Relaxed structures: MgTl2SiTe4

One point defect at a time was put into MgTl2SiTe4: Si vacancy; Te vacancy. The perfect cell has 32 atoms. Its lattice was held, and the atoms relaxed.

MgTl2SiTe4 (I-42m), relaxed in PBEsol:
{"group": "I-42m", "cell": {"a": 8.343, "c": 6.922}, "sites": [["Mg", "2a", 0, 0, 0], ["Si", "2b", 0, 0, 0.5], ["Te", "8i", 0.1726, 0.1726, 0.7206], ["Tl", "4c", 0, 0.5, 0]]}

A neutral Si vacancy in MgTl2SiTe4 (I-42m), 32-atom cell, relaxed in PBEsol:
{"group": "I-4m2", "cell": {"a": 11.799, "c": 13.844}, "sites": [["Mg", "4e", 0, 0, 0.2823], ["Mg", "4f", 0, 0.5, 0.5025], ["Si", "2b", 0, 0, 0.5], ["Si", "2c", 0, 0.5, 0.25], ["Si", "2d", 0, 0.5, 0.75], ["Te", "8i", 0, 0.1212, 0.1148], ["Te", "8i", 0, 0.1828, 0.5983], ["Te", "8i", 0, 0.3262, 0.8586], ["Te", "8i", 0, 0.3291, 0.3617], ["Tl", "8g", 0.2336, 0.2336, 0], ["Tl", "8h", 0.2492, 0.2508, 0.25]]}

A neutral Te vacancy in MgTl2SiTe4 (I-42m), 32-atom cell, relaxed in PBEsol:
31
Lattice="0 -8.3432 6.9221 -8.3432 0 6.9221 -8.3432 0 -6.9221" pbc="T T T"
Te -9.909 -1.565 -1.97
Te -5.613 -2.746 -1.532
Mg -8.402 -0.059 -0.199
Si -4.18 -4.18 0.012
Tl -8.378 -4.135 0.004
Tl -12.478 -0.034 0.004
Mg -8.303 -8.303 0.072
Te -5.629 -5.629 1.527
Te -2.734 -2.734 1.533
Te -11.12 -2.777 1.611
Te -6.928 -1.413 1.82
Te -9.748 -6.93 2.05
Te -15.273 -1.405 2.05
Mg -12.629 -4.286 3.441
Mg -4.167 -4.167 3.449
Tl -8.381 -4.17 3.47
Tl -0.021 -4.18 3.453
Tl -12.513 -0.038 3.47
Tl -4.18 -0.021 3.453
Si -8.238 -8.238 3.763
Te -15.253 -6.91 4.969
Te -9.747 -1.403 4.969
Te -11.09 -5.613 5.39
Te -2.714 -5.595 5.38
Te -5.595 -2.714 5.38
Si -4.169 -4.169 6.91
Tl -3.944 -8.309 6.952
Tl -8.309 -3.944 6.952
Te -5.665 -5.665 8.322
Te -9.756 -6.928 8.742
Si -8.326 -8.326 10.318
